Relaxed structures: P-421m BaS3(100) on P21/m V2O5(001)

3 cells of BaS3(100) on 4 of V2O5(001), with [010] along [010]; the film is strained by +3.3% and +0.0% in the plane and −2.0% along its normal. The learned potential PET-MAD placed the film on the substrate, for up to three pairs of terminations. DFT then relaxed up to 6 Å on each side of the interface, with the rest of the substrate held and the rest of the film rigid, and the same atoms of each slab alone.

The interface (18 Ba, 120 O, 54 S and 48 V atoms), relaxed in r2SCAN+rVV10:
240
Lattice="7.0981 0 0 0 12.4964 0 0 0 56" pbc="T T F"
O 2.665 1.88 7.24
O 6.214 1.88 7.24
O 2.665 8.128 7.24
O 6.214 8.128 7.24
O 2.66 5.883 8.622
O 6.209 5.883 8.622
O 2.66 12.131 8.622
O 6.209 12.131 8.622
V 2.663 1.484 8.744
V 6.212 1.484 8.744
V 2.663 7.732 8.744
V 6.212 7.732 8.744
O 0.885 1.509 9.357
O 4.434 1.509 9.357
O 0.885 7.757 9.357
O 4.434 7.757 9.357
O 2.659 3.382 9.486
O 6.209 3.382 9.486
O 2.659 9.631 9.486
O 6.209 9.631 9.486
V 2.659 4.907 10.042
V 6.208 4.907 10.042
V 2.659 11.155 10.042
V 6.208 11.155 10.042
O 0.885 5.209 10.503
O 4.434 5.209 10.503
O 0.885 11.458 10.503
O 4.434 11.458 10.503
O 2.659 0.82 10.985
O 6.208 0.82 10.985
O 2.659 7.068 10.985
O 6.208 7.068 10.985
V 0.884 1.134 11.43
V 4.433 1.134 11.43
V 0.884 7.382 11.43
V 4.433 7.382 11.43
O 0.885 2.663 11.959
O 4.434 2.663 11.959
O 0.885 8.911 11.959
O 4.434 8.911 11.959
O 2.659 4.529 12.131
O 6.208 4.529 12.131
O 2.659 10.777 12.131
O 6.208 10.777 12.131
V 0.884 4.567 12.735
V 4.433 4.567 12.735
V 0.884 10.815 12.735
V 4.433 10.815 12.735
O 0.887 0.152 12.862
O 4.436 0.152 12.862
O 0.887 6.4 12.862
O 4.436 6.4 12.862
O 2.662 1.953 14.232
O 6.211 1.953 14.232
O 0.887 4.147 14.242
O 4.436 4.147 14.242
O 2.662 8.201 14.232
O 6.211 8.201 14.232
O 0.887 10.395 14.242
O 4.436 10.395 14.242
O 2.662 5.948 15.613
O 6.211 5.948 15.613
O 2.662 12.196 15.613
O 6.211 12.196 15.613
V 2.662 1.554 15.757
V 6.211 1.554 15.757
V 2.662 7.802 15.757
V 6.211 7.802 15.757
O 0.887 1.559 16.358
O 4.436 1.559 16.358
O 0.887 7.807 16.358
O 4.436 7.807 16.358
O 2.662 3.425 16.512
O 6.211 3.425 16.512
O 2.662 9.673 16.512
O 6.211 9.673 16.512
V 2.662 4.974 17.043
V 6.211 4.974 17.043
V 2.662 11.222 17.043
V 6.211 11.222 17.043
O 0.887 5.287 17.514
O 4.436 5.287 17.514
O 0.887 11.535 17.514
O 4.436 11.535 17.514
O 2.662 0.85 17.957
O 6.211 0.85 17.957
O 2.662 7.098 17.957
O 6.211 7.098 17.957
V 0.887 1.163 18.428
V 4.436 1.163 18.428
V 0.887 7.411 18.428
V 4.436 7.411 18.428
O 0.887 2.712 18.96
O 4.436 2.712 18.96
O 0.887 8.96 18.96
O 4.436 8.96 18.96
O 2.662 4.577 19.114
O 6.211 4.577 19.114
O 2.662 10.826 19.114
O 6.211 10.826 19.114
V 0.887 4.583 19.714
V 4.436 4.583 19.714
V 0.887 10.831 19.714
V 4.436 10.831 19.714
O 0.887 0.189 19.858
O 4.436 0.189 19.858
O 0.887 6.437 19.858
O 4.436 6.437 19.858
O 2.662 1.99 21.229
O 6.211 1.99 21.229
O 0.887 4.184 21.239
O 4.436 4.184 21.239
O 2.662 8.238 21.229
O 6.211 8.238 21.229
O 0.887 10.432 21.239
O 4.436 10.432 21.239
O 6.196 6.012 22.636
O 2.65 12.244 22.634
O 6.203 12.255 22.647
V 2.657 1.645 22.747
V 6.203 1.627 22.745
O 2.67 6.013 22.661
V 2.661 7.893 22.748
V 6.206 7.872 22.746
O 0.886 1.605 23.351
O 4.421 1.603 23.363
O 0.892 7.855 23.372
O 4.424 7.868 23.37
O 2.667 3.485 23.518
O 6.196 3.482 23.488
O 2.644 9.734 23.518
O 6.214 9.727 23.496
V 6.209 5.019 24.033
V 2.652 11.29 24.03
V 6.198 11.262 24.041
V 2.659 5.031 24.051
O 0.89 5.335 24.522
O 4.429 5.352 24.557
O 4.414 11.545 24.551
O 0.886 11.567 24.565
O 2.652 0.875 25.004
O 6.198 0.937 24.977
O 2.661 7.177 25.045
O 6.206 7.191 24.959
V 0.881 1.246 25.372
V 4.423 1.247 25.388
V 0.889 7.477 25.389
V 4.443 7.475 25.397
O 0.911 2.771 25.934
O 4.408 2.755 26.002
O 6.2 4.614 26.049
O 4.466 8.991 26.043
O 0.829 8.971 26.101
O 6.201 10.904 26.055
O 2.675 4.689 26.191
O 2.644 10.89 26.229
V 0.867 4.617 26.685
V 4.462 4.672 26.696
V 4.435 10.887 26.681
V 0.865 10.954 26.679
O 4.478 0.237 26.87
O 0.798 0.282 26.886
O 0.765 6.485 26.857
O 4.556 6.518 26.903
O 0.706 4.149 28.181
O 4.627 4.252 28.242
O 4.709 10.507 28.243
O 0.578 10.583 28.24
Ba 6.515 8.153 28.506
Ba 6.043 0.455 29.031
S 2.842 2.201 29.513
S 2.353 6.978 29.523
S 1.032 5.783 30.503
S 1.485 1.305 30.717
Ba 4.337 4.725 30.806
S 3.185 10.794 30.93
S 1.399 9.8 31.024
S 6.977 2.497 31.414
S 6.702 6.868 31.609
S 6.885 10.968 31.579
S 3.14 6.99 32.832
S 3.163 2.825 32.903
S 3.086 11.053 33.067
Ba 0.805 0.733 33.933
Ba 0.842 4.836 33.928
S 4.402 8.086 34.022
Ba 0.723 8.915 34.012
S 4.467 12.257 33.982
S 4.395 3.98 34.092
S 5.707 2.799 35.194
S 5.707 6.965 35.194
S 5.707 11.13 35.194
S 2.143 2.616 36.182
S 2.143 6.781 36.182
S 2.143 10.947 36.182
Ba 4.431 0.634 37.37
S 0.88 1.507 37.395
Ba 4.431 4.8 37.37
S 0.88 5.673 37.395
Ba 4.431 8.965 37.37
S 0.88 9.838 37.395
S 6.681 2.651 38.56
S 6.681 6.817 38.56
S 6.681 10.982 38.56
S 3.149 2.832 39.55
S 3.149 6.997 39.55
S 3.149 11.163 39.55
Ba 0.864 0.65 40.74
Ba 0.864 4.815 40.74
Ba 0.864 8.981 40.74
S 4.413 3.944 40.757
S 4.413 8.109 40.757
S 4.413 12.275 40.757
S 5.707 2.799 41.928
S 5.707 6.965 41.928
S 5.707 11.13 41.928
S 2.143 2.616 42.917
S 2.143 6.781 42.917
S 2.143 10.947 42.917
Ba 4.38 0.588 44.141
S 0.851 1.482 44.066
Ba 4.38 4.753 44.141
S 0.851 5.648 44.066
Ba 4.38 8.919 44.141
S 0.851 9.813 44.066
S 6.665 2.614 45.254
S 6.665 6.78 45.254
S 6.665 10.945 45.254
S 3.251 2.759 46.453
S 3.251 6.925 46.453
S 3.251 11.09 46.453
Ba 0.795 0.605 47.283
Ba 0.795 4.771 47.283
Ba 0.795 8.936 47.283
S 4.614 3.874 47.636
S 4.614 8.04 47.636
S 4.614 12.205 47.636
S 5.955 2.759 48.734
S 5.955 6.925 48.734
S 5.955 11.09 48.734

The strained slab of P-421m BaS3(100) alone (18 Ba and 54 S atoms), relaxed in r2SCAN+rVV10:
72
Lattice="7.0981 0 0 0 12.4964 0 0 0 33.6" pbc="T T F"
S 2.364 2.686 7.119
S 2.364 6.852 7.119
S 2.364 11.017 7.119
S 1.046 1.557 8.233
S 1.046 5.723 8.233
S 1.046 9.888 8.233
Ba 4.317 0.672 8.554
Ba 4.317 4.838 8.554
Ba 4.317 9.003 8.554
S 6.777 2.679 9.414
S 6.777 6.844 9.414
S 6.777 11.01 9.414
S 3.102 2.838 10.591
S 3.102 7.003 10.591
S 3.102 11.169 10.591
Ba 0.806 0.697 11.689
Ba 0.806 4.862 11.689
Ba 0.806 9.028 11.689
S 4.384 3.962 11.787
S 4.384 8.127 11.787
S 4.384 12.292 11.787
S 5.676 2.828 12.939
S 5.676 6.993 12.939
S 5.676 11.159 12.939
S 2.113 2.644 13.927
S 2.113 6.81 13.927
S 2.113 10.975 13.927
Ba 4.4 0.663 15.115
S 0.85 1.536 15.14
Ba 4.4 4.828 15.115
S 0.85 5.701 15.14
Ba 4.4 8.994 15.115
S 0.85 9.866 15.14
S 6.65 2.68 16.305
S 6.65 6.845 16.305
S 6.65 11.011 16.305
S 3.118 2.861 17.295
S 3.118 7.026 17.295
S 3.118 11.191 17.295
Ba 0.834 0.678 18.484
S 4.383 3.973 18.502
Ba 0.834 4.844 18.484
S 4.383 8.138 18.502
Ba 0.834 9.009 18.484
S 4.383 12.303 18.502
S 5.676 2.828 19.673
S 5.676 6.993 19.673
S 5.676 11.159 19.673
S 2.113 2.644 20.661
S 2.113 6.81 20.661
S 2.113 10.975 20.661
S 0.82 1.511 21.811
S 0.82 5.676 21.811
S 0.82 9.842 21.811
Ba 4.349 0.616 21.886
Ba 4.349 4.782 21.886
Ba 4.349 8.947 21.886
S 6.635 2.643 22.999
S 6.635 6.808 22.999
S 6.635 10.974 22.999
S 3.22 2.788 24.197
S 3.22 6.953 24.197
S 3.22 11.119 24.197
Ba 0.765 0.634 25.028
Ba 0.765 4.799 25.028
Ba 0.765 8.965 25.028
S 4.584 3.903 25.381
S 4.584 8.068 25.381
S 4.584 12.233 25.381
S 5.924 2.788 26.479
S 5.924 6.953 26.479
S 5.924 11.119 26.479
